Relaxed structures: R-3m KErS2(10-14) on P3221 SiO2(10-10)

3 cells of KErS2(10-14) on 4 of SiO2(10-10), with [12-3-1] along [1-210]; the film is strained by +3.4% and −1.1% in the plane and −0.3% along its normal. The learned potential PET-MAD placed the film on the substrate, for up to three pairs of terminations. DFT then relaxed up to 6 Å on each side of the interface, with the rest of the substrate held and the rest of the film rigid, and the same atoms of each slab alone.

The interface (21 Er, 21 K, 120 O, 42 S and 60 Si atoms), relaxed in r2SCAN+rVV10:
264
Lattice="-9.748 0 0 -4.874 -10.7655 0 0 0 56" pbc="T T F"
O -10.149 -6.26 7.34
O -5.275 -6.26 7.34
O -5.275 -0.878 7.34
O -0.401 -0.878 7.34
Si -9.779 -7.012 8.591
Si -4.905 -7.012 8.591
Si -9.779 -1.629 8.591
Si -4.905 -1.629 8.591
O -10.487 -8.347 9.133
O -5.613 -8.347 9.133
O -10.487 -2.964 9.133
O -5.613 -2.964 9.133
O -8.673 -6.57 9.687
O -3.799 -6.57 9.687
O -8.673 -1.187 9.687
O -3.799 -1.187 9.687
O -12.494 -9.588 10.277
O -7.62 -9.588 10.277
O -7.62 -4.205 10.277
O -2.746 -4.205 10.277
Si -11.027 -8.972 10.523
Si -6.153 -8.972 10.523
Si -11.027 -3.589 10.523
Si -6.153 -3.589 10.523
Si -8.588 -5.385 10.799
Si -3.714 -5.385 10.799
Si -8.588 -0.003 10.799
Si -3.714 -0.003 10.799
O -10.067 -10.167 11.029
O -5.193 -10.167 11.029
O -10.067 -4.784 11.029
O -5.193 -4.784 11.029
O -11.06 -7.793 11.625
O -6.186 -7.793 11.625
O -6.186 -2.411 11.625
O -1.312 -2.411 11.625
O -8.052 -6.005 12.182
O -3.178 -6.005 12.182
O -8.052 -0.623 12.182
O -3.178 -0.623 12.182
Si -12.003 -7.187 12.785
Si -7.129 -7.187 12.785
Si -7.129 -1.804 12.785
Si -2.255 -1.804 12.785
O -12.946 -8.37 13.35
O -8.072 -8.37 13.35
O -8.072 -2.987 13.35
O -3.198 -2.987 13.35
O -11.078 -6.573 13.95
O -6.204 -6.573 13.95
O -6.204 -1.19 13.95
O -1.33 -1.19 13.95
O -10.093 -9.575 14.518
O -5.219 -9.575 14.518
O -10.093 -4.193 14.518
O -5.219 -4.193 14.518
Si -13.49 -8.971 14.744
Si -8.616 -8.971 14.744
Si -8.616 -3.588 14.744
Si -3.742 -3.588 14.744
Si -11.053 -5.383 15.044
Si -6.179 -5.383 15.044
Si -6.179 0 15.044
Si -1.305 0 15.044
O -12.53 -10.161 15.27
O -7.656 -10.161 15.27
O -7.656 -4.779 15.27
O -2.782 -4.779 15.27
O -8.641 -7.781 15.839
O -3.767 -7.781 15.839
O -8.641 -2.398 15.839
O -3.767 -2.398 15.839
O -10.51 -5.987 16.437
O -5.636 -5.987 16.437
O -5.636 -0.604 16.437
O -0.762 -0.604 16.437
Si -9.575 -7.177 17.005
Si -4.701 -7.177 17.005
Si -9.575 -1.794 17.005
Si -4.701 -1.794 17.005
O -10.51 -8.367 17.573
O -5.636 -8.367 17.573
O -10.51 -2.984 17.573
O -5.636 -2.984 17.573
O -8.641 -6.573 18.171
O -3.767 -6.573 18.171
O -8.641 -1.19 18.171
O -3.767 -1.19 18.171
O -12.53 -9.575 18.739
O -7.656 -9.575 18.739
O -7.656 -4.193 18.739
O -2.782 -4.193 18.739
Si -11.053 -8.971 18.965
Si -6.179 -8.971 18.965
Si -11.053 -3.588 18.965
Si -6.179 -3.588 18.965
Si -8.616 -5.383 19.265
Si -3.742 -5.383 19.265
Si -8.616 0 19.265
Si -3.742 0 19.265
O -10.093 -10.161 19.491
O -5.219 -10.161 19.491
O -10.093 -4.779 19.491
O -5.219 -4.779 19.491
O -11.078 -7.781 20.06
O -6.204 -7.781 20.06
O -6.204 -2.398 20.06
O -1.33 -2.398 20.06
O -8.073 -5.987 20.658
O -3.199 -5.987 20.658
O -8.073 -0.604 20.658
O -3.199 -0.604 20.658
Si -12.012 -7.177 21.226
Si -7.138 -7.177 21.226
Si -7.138 -1.794 21.226
Si -2.264 -1.794 21.226
O -12.947 -8.367 21.794
O -8.073 -8.367 21.794
O -8.073 -2.984 21.794
O -3.199 -2.984 21.794
O -11.078 -6.573 22.392
O -6.204 -6.573 22.392
O -6.204 -1.19 22.392
O -1.33 -1.19 22.392
O -10.093 -9.575 22.96
O -5.219 -9.575 22.96
O -10.093 -4.193 22.96
O -5.219 -4.193 22.96
Si -13.49 -8.971 23.186
Si -8.616 -8.971 23.186
Si -8.616 -3.588 23.186
Si -3.742 -3.588 23.186
Si -11.067 -5.368 23.458
Si -6.191 -5.357 23.455
Si -6.169 -0.033 23.515
Si -1.283 -0.042 23.527
O -12.506 -10.135 23.748
O -7.622 -10.139 23.74
O -7.677 -4.796 23.693
O -2.796 -4.786 23.7
O -3.808 -7.763 24.225
O -8.709 -7.796 24.271
O -8.577 -2.355 24.289
O -3.725 -2.365 24.282
O -10.515 -5.929 24.84
O -5.548 -5.817 24.836
O -5.726 -0.796 24.884
O -0.798 -0.797 24.901
Si -9.562 -7.07 25.417
Si -4.667 -7.033 25.358
Si -4.652 -1.86 25.533
Si -9.439 -1.82 25.584
O -5.817 -8.02 25.925
O -10.568 -8.085 26.178
O -5.084 -3.258 26.229
O -8.446 -6.359 26.324
O -9.733 -3.262 26.305
O -3.534 -6.531 26.36
O -4.006 -0.972 26.731
O -7.985 -9.375 26.822
O -8.883 -0.899 26.83
O -12.712 -9.401 27.221
Si -6.621 -8.603 27.172
O -11.248 -4.982 27.363
Si -11.341 -8.599 27.495
O -6.407 -5.028 27.475
Si -2.792 -5.882 27.624
Si -8.834 -10.455 27.704
Si -7.682 -5.936 27.668
Si -10.037 -3.986 27.743
Si -5.226 -3.915 27.744
Si -13.875 -10.372 27.821
O -5.583 -9.654 27.793
O -10.275 -9.711 28.112
O -7.139 -7.428 28.237
O -3.933 -4.918 28.273
O -11.868 -7.258 28.351
O -8.852 -5.052 28.464
O -10.328 -2.846 28.786
O -5.465 -2.817 28.816
S -3.013 -0.231 29.54
S -13.742 -10.478 29.957
K -6.026 -0.741 30.159
Er -10.177 -2.065 30.664
Er -7.273 -8.677 30.785
K -12.783 -7.292 30.826
S -6.224 -6.375 30.939
K -4.55 -3.802 30.873
Er -8.725 -5.34 31.028
S -9.68 -7.926 31.073
S -7.842 -2.957 31.113
S -11.29 -4.521 31.186
S -7.159 -9.162 33.407
S -10.537 -1.795 33.501
K -13.656 -9.893 33.58
Er -9.718 -8.023 33.772
S -8.807 -5.487 33.756
Er -11.309 -4.428 33.8
K -5.646 -6.229 33.871
K -7.277 -2.65 33.931
S -10.576 -10.62 33.979
S -12.247 -7.037 34.004
S -4.116 -3.387 34.014
Er -3.222 -0.867 33.986
S -9.683 -8.006 36.545
S -11.307 -4.417 36.545
S -3.184 -0.829 36.545
Er -10.618 -10.625 36.727
K -6.555 -8.833 36.728
Er -12.243 -7.037 36.727
K -8.18 -5.244 36.728
Er -4.119 -3.448 36.727
K -9.805 -1.656 36.728
S -13.178 -9.66 36.912
S -5.054 -6.071 36.912
S -6.679 -2.483 36.912
S -10.611 -10.569 39.448
S -12.236 -6.981 39.448
S -4.112 -3.392 39.448
Er -13.171 -9.6 39.631
K -9.108 -7.807 39.631
Er -5.048 -6.012 39.631
K -10.733 -4.219 39.631
Er -6.672 -2.423 39.631
K -2.609 -0.63 39.631
S -5.983 -8.635 39.815
S -7.607 -5.046 39.815
S -9.232 -1.458 39.815
S -13.164 -9.544 42.352
S -5.041 -5.955 42.352
S -6.665 -2.367 42.352
K -10.036 -10.371 42.535
Er -5.976 -8.575 42.534
K -11.661 -6.782 42.535
Er -7.6 -4.986 42.534
K -3.538 -3.194 42.535
Er -9.225 -1.398 42.534
S -8.536 -7.609 42.719
S -10.161 -4.021 42.719
S -2.037 -0.432 42.719
S -5.992 -8.6 45.321
S -7.616 -5.011 45.321
S -9.241 -1.423 45.321
S -9.5 -10.172 45.548
K -12.651 -9.396 45.483
Er -8.532 -7.579 45.49
S -11.125 -6.583 45.548
K -4.528 -5.807 45.483
Er -10.156 -3.991 45.49
S -3.001 -2.995 45.548
K -6.153 -2.219 45.483
Er -2.033 -0.402 45.49
Er -9.631 -10.225 48.192
S -8.666 -7.635 48.237
Er -11.255 -6.637 48.192
S -10.291 -4.046 48.237
Er -3.132 -3.048 48.192
S -2.167 -0.458 48.237
K -5.482 -8.393 48.542
K -7.107 -4.804 48.542
K -8.732 -1.216 48.542
S -12.066 -9.159 48.561
S -3.943 -5.571 48.561
S -5.568 -1.982 48.561

The strained slab of R-3m KErS2(10-14) alone (21 Er, 21 K and 42 S atoms), relaxed in r2SCAN+rVV10:
84
Lattice="-9.748 0 0 -4.874 -10.7655 0 0 0 32" pbc="T T F"
S -12.768 -8.661 7.132
K -6.235 -7.913 7.111
S -4.644 -5.072 7.132
K -7.859 -4.325 7.109
S -6.269 -1.484 7.133
K -9.483 -0.736 7.111
S -7.801 -10.746 7.456
Er -10.36 -9.736 7.522
S -9.426 -7.158 7.456
Er -11.984 -6.147 7.522
S -11.05 -3.569 7.456
Er -3.861 -2.559 7.522
S -10.228 -9.68 10.115
S -11.852 -6.091 10.115
S -3.729 -2.503 10.115
Er -7.661 -10.686 10.181
K -13.414 -8.914 10.183
Er -9.286 -7.098 10.181
K -5.288 -5.327 10.184
Er -10.91 -3.509 10.181
K -6.912 -1.738 10.185
S -6.774 -8.126 10.347
S -8.398 -4.538 10.347
S -10.023 -0.949 10.347
S -7.685 -10.718 12.914
S -9.31 -7.13 12.914
S -10.934 -3.541 12.914
K -10.813 -9.891 13.097
Er -6.75 -8.098 13.097
K -12.437 -6.303 13.097
Er -8.375 -4.51 13.097
K -4.314 -2.714 13.097
Er -9.999 -0.921 13.097
S -4.19 -9.064 13.281
S -5.815 -5.476 13.281
S -7.439 -1.887 13.281
S -6.757 -8.155 15.818
S -8.382 -4.566 15.818
S -10.006 -0.978 15.818
Er -4.197 -9.124 16
K -9.884 -7.328 16.001
Er -5.822 -5.535 16
K -1.761 -3.739 16.001
Er -7.446 -1.947 16
K -3.386 -0.151 16.001
S -11.385 -10.089 16.185
S -3.262 -6.501 16.185
S -4.886 -2.912 16.185
S -4.204 -9.18 18.721
S -5.829 -5.592 18.721
S -7.453 -2.003 18.721
Er -11.392 -10.149 18.904
K -7.331 -8.353 18.904
Er -3.269 -6.561 18.904
K -8.956 -4.765 18.904
Er -4.893 -2.972 18.904
K -0.833 -1.176 18.904
S -10.457 -7.526 19.088
S -2.333 -3.938 19.088
S -3.958 -0.349 19.088
S -11.376 -10.124 21.691
S -3.253 -6.535 21.691
S -4.878 -2.947 21.691
K -4.716 -9.328 21.853
S -7.868 -8.552 21.917
Er -10.461 -7.556 21.86
K -6.341 -5.74 21.853
S -9.492 -4.963 21.917
Er -2.337 -3.968 21.86
K -7.966 -2.151 21.853
S -1.369 -1.375 21.917
Er -3.962 -0.379 21.86
Er -7.737 -8.499 24.562
S -10.326 -7.5 24.607
Er -9.362 -4.91 24.562
S -2.203 -3.912 24.607
Er -1.238 -1.322 24.562
S -3.828 -0.324 24.607
K -11.886 -10.331 24.912
S -5.301 -9.565 24.93
K -3.762 -6.743 24.912
S -6.926 -5.976 24.93
K -5.387 -3.154 24.912
S -8.551 -2.388 24.93

The interface (21 Er, 21 K, 120 O, 42 S and 60 Si atoms), relaxed in r2SCAN+rVV10:
264
Lattice="-9.748 0 0 -4.874 -10.7655 0 0 0 53.76" pbc="T T F"
O -8.764 -6.82 7.068
O -3.89 -6.82 7.068
O -8.764 -1.437 7.068
O -3.89 -1.437 7.068
O -11.87 -10.005 7.307
O -6.995 -10.005 7.307
O -6.995 -4.622 7.307
O -2.122 -4.622 7.307
Si -8.28 -5.601 7.858
Si -3.406 -5.601 7.858
Si -8.28 -0.218 7.858
Si -3.406 -0.218 7.858
Si -10.784 -9.182 8.076
Si -5.91 -9.182 8.076
Si -10.784 -3.799 8.076
Si -5.91 -3.799 8.076
O -9.342 -9.734 8.164
O -4.468 -9.734 8.164
O -9.342 -4.351 8.164
O -4.468 -4.351 8.164
O -11.064 -7.964 9.02
O -6.19 -7.964 9.02
O -6.19 -2.581 9.02
O -1.316 -2.581 9.02
O -7.778 -5.902 9.422
O -2.904 -5.902 9.422
O -7.778 -0.52 9.422
O -2.904 -0.52 9.422
Si -11.986 -7.179 10.117
Si -7.112 -7.179 10.117
Si -7.112 -1.796 10.117
Si -2.238 -1.796 10.117
O -12.996 -8.296 10.692
O -8.122 -8.296 10.692
O -8.122 -2.913 10.692
O -3.248 -2.913 10.692
O -11.05 -6.605 11.304
O -6.176 -6.605 11.304
O -6.176 -1.223 11.304
O -1.302 -1.223 11.304
O -10.09 -9.585 11.827
O -5.216 -9.585 11.827
O -10.09 -4.202 11.827
O -5.216 -4.202 11.827
Si -13.493 -8.963 12.072
Si -8.619 -8.963 12.072
Si -8.619 -3.581 12.072
Si -3.745 -3.581 12.072
Si -11.053 -5.383 12.373
Si -6.179 -5.383 12.373
Si -6.179 0 12.373
Si -1.305 0 12.373
O -12.53 -10.161 12.598
O -7.656 -10.161 12.598
O -7.656 -4.779 12.598
O -2.782 -4.779 12.598
O -8.641 -7.781 13.167
O -3.767 -7.781 13.167
O -8.641 -2.398 13.167
O -3.767 -2.398 13.167
O -10.51 -5.987 13.765
O -5.636 -5.987 13.765
O -5.636 -0.604 13.765
O -0.762 -0.604 13.765
Si -9.575 -7.177 14.333
Si -4.701 -7.177 14.333
Si -9.575 -1.794 14.333
Si -4.701 -1.794 14.333
O -10.51 -8.367 14.901
O -5.636 -8.367 14.901
O -10.51 -2.984 14.901
O -5.636 -2.984 14.901
O -8.641 -6.573 15.499
O -3.767 -6.573 15.499
O -8.641 -1.19 15.499
O -3.767 -1.19 15.499
O -12.53 -9.575 16.067
O -7.656 -9.575 16.067
O -7.656 -4.193 16.067
O -2.782 -4.193 16.067
Si -11.053 -8.971 16.294
Si -6.179 -8.971 16.294
Si -11.053 -3.588 16.294
Si -6.179 -3.588 16.294
Si -8.616 -5.383 16.593
Si -3.742 -5.383 16.593
Si -8.616 0 16.593
Si -3.742 0 16.593
O -10.093 -10.161 16.819
O -5.219 -10.161 16.819
O -10.093 -4.779 16.819
O -5.219 -4.779 16.819
O -11.078 -7.781 17.388
O -6.204 -7.781 17.388
O -6.204 -2.398 17.388
O -1.33 -2.398 17.388
O -8.073 -5.987 17.986
O -3.199 -5.987 17.986
O -8.073 -0.604 17.986
O -3.199 -0.604 17.986
Si -12.012 -7.177 18.554
Si -7.138 -7.177 18.554
Si -7.138 -1.794 18.554
Si -2.264 -1.794 18.554
O -12.947 -8.367 19.122
O -8.073 -8.367 19.122
O -8.073 -2.984 19.122
O -3.199 -2.984 19.122
O -11.078 -6.573 19.72
O -6.204 -6.573 19.72
O -6.204 -1.19 19.72
O -1.33 -1.19 19.72
O -10.093 -9.575 20.289
O -5.219 -9.575 20.289
O -10.093 -4.193 20.289
O -5.219 -4.193 20.289
Si -13.49 -8.971 20.515
Si -8.616 -8.971 20.515
Si -8.616 -3.588 20.515
Si -3.742 -3.588 20.515
Si -11.053 -5.383 20.814
Si -6.179 -5.383 20.814
Si -6.179 0 20.814
Si -1.305 0 20.814
O -12.53 -10.161 21.04
O -7.656 -10.161 21.04
O -7.656 -4.779 21.04
O -2.782 -4.779 21.04
O -8.641 -7.781 21.609
O -3.767 -7.781 21.609
O -8.641 -2.398 21.609
O -3.767 -2.398 21.609
O -5.615 -5.986 22.197
O -10.476 -5.912 22.205
O -5.6 -0.636 22.213
O -0.754 -0.589 22.209
Si -9.664 -7.2 22.704
Si -9.662 -1.866 22.714
Si -4.663 -7.139 22.818
Si -4.761 -1.911 22.794
O -10.762 -8.349 22.988
O -10.632 -3.105 23.08
O -5.776 -3.126 23.187
O -5.608 -8.104 23.689
O -3.62 -6.483 23.874
O -12.712 -9.809 23.958
O -8.922 -6.709 24.049
O -8.839 -1.448 24.035
O -3.899 -1.616 24.138
Si -11.309 -9.097 24.289
O -7.691 -4.406 24.442
O -2.861 -4.158 24.431
Si -11.135 -3.529 24.545
Si -6.258 -3.693 24.626
O -7.549 -9.164 24.672
O -10.133 -10.088 24.791
Si -8.74 -0.058 24.848
Si -8.796 -5.413 25.009
Si -3.744 -5.351 25.02
O -5.355 -10.304 25.211
Si -5.951 -8.735 25.182
O -5.26 -4.846 25.207
O -10.186 -4.634 25.213
O -1.649 -2.187 25.42
Si -8.728 -9.8 25.517
O -11.546 -8.048 25.502
O -6.311 -2.421 25.626
Si -3.253 -1.837 25.629
O -4.467 -8.195 25.949
O -7.893 -0.351 26.209
O -3.352 -0.348 26.29
Si -12.815 -7.676 26.415
O -3.1 -6.006 26.422
O -8.432 -6.04 26.464
O -6.684 -8.012 26.642
Si -7.331 -1.815 26.741
O -9.156 -8.759 26.776
O -3.776 -2.809 26.775
Si -8.139 -7.487 27.1
O -8.495 -2.775 27.109
K -0.542 -1.024 27.548
S -12.386 -8.36 28.398
S -6.268 -1.251 28.579
Er -9.916 -9.631 28.86
K -7.942 -4.285 28.916
Er -3.872 -2.553 28.857
Er -12.204 -5.748 28.956
K -5.696 -8.204 29.082
S -8.678 -7.201 29.136
S -4.855 -5.045 29.076
S -11.072 -3.492 29.191
S -2.786 -0.027 29.277
S -10.236 -9.6 31.532
S -11.796 -6.152 31.58
K -6.967 -1.732 31.721
K -13.364 -8.967 31.84
S -3.8 -2.489 31.763
Er -7.701 -10.754 31.909
Er -9.242 -7.097 31.947
Er -11.009 -3.495 31.868
K -5.294 -5.291 31.991
S -6.753 -8.152 32.109
S -8.446 -4.542 32.074
S -10.048 -0.961 32.073
S -7.719 -10.739 34.606
S -9.343 -7.151 34.606
S -10.968 -3.563 34.606
K -10.846 -9.913 34.789
Er -6.783 -8.12 34.788
K -12.471 -6.324 34.789
Er -8.408 -4.532 34.788
K -4.348 -2.736 34.789
Er -10.033 -0.943 34.788
S -4.223 -9.085 34.973
S -5.848 -5.497 34.973
S -7.473 -1.909 34.973
S -6.79 -8.176 37.509
S -8.415 -4.588 37.509
S -10.04 -0.999 37.509
Er -4.23 -9.145 37.692
K -9.918 -7.349 37.692
Er -5.855 -5.557 37.692
K -1.794 -3.761 37.692
Er -7.48 -1.968 37.692
K -3.419 -0.172 37.692
S -11.418 -10.111 37.876
S -3.295 -6.522 37.876
S -4.92 -2.934 37.876
S -4.237 -9.202 40.413
S -5.862 -5.613 40.413
S -7.487 -2.025 40.413
Er -11.425 -10.171 40.595
K -7.365 -8.375 40.595
Er -3.302 -6.582 40.595
K -8.989 -4.786 40.595
Er -4.927 -2.994 40.595
K -0.866 -1.198 40.595
S -10.49 -7.548 40.78
S -2.367 -3.959 40.78
S -3.991 -0.371 40.78
S -11.41 -10.145 43.382
S -3.286 -6.557 43.382
S -4.911 -2.968 43.382
K -4.75 -9.35 43.544
K -6.375 -5.761 43.544
K -7.999 -2.173 43.544
S -7.901 -8.573 43.609
Er -10.494 -7.578 43.551
S -9.526 -4.985 43.609
Er -2.371 -3.989 43.551
S -1.403 -1.396 43.609
Er -3.996 -0.401 43.551
Er -7.771 -8.52 46.253
S -10.36 -7.522 46.298
Er -9.395 -4.932 46.253
S -2.236 -3.933 46.298
Er -1.272 -1.343 46.253
S -3.861 -0.345 46.298
K -11.919 -10.353 46.603
S -5.335 -9.586 46.622
K -3.796 -6.764 46.603
S -6.959 -5.997 46.622
K -5.42 -3.176 46.603
S -8.584 -2.409 46.622
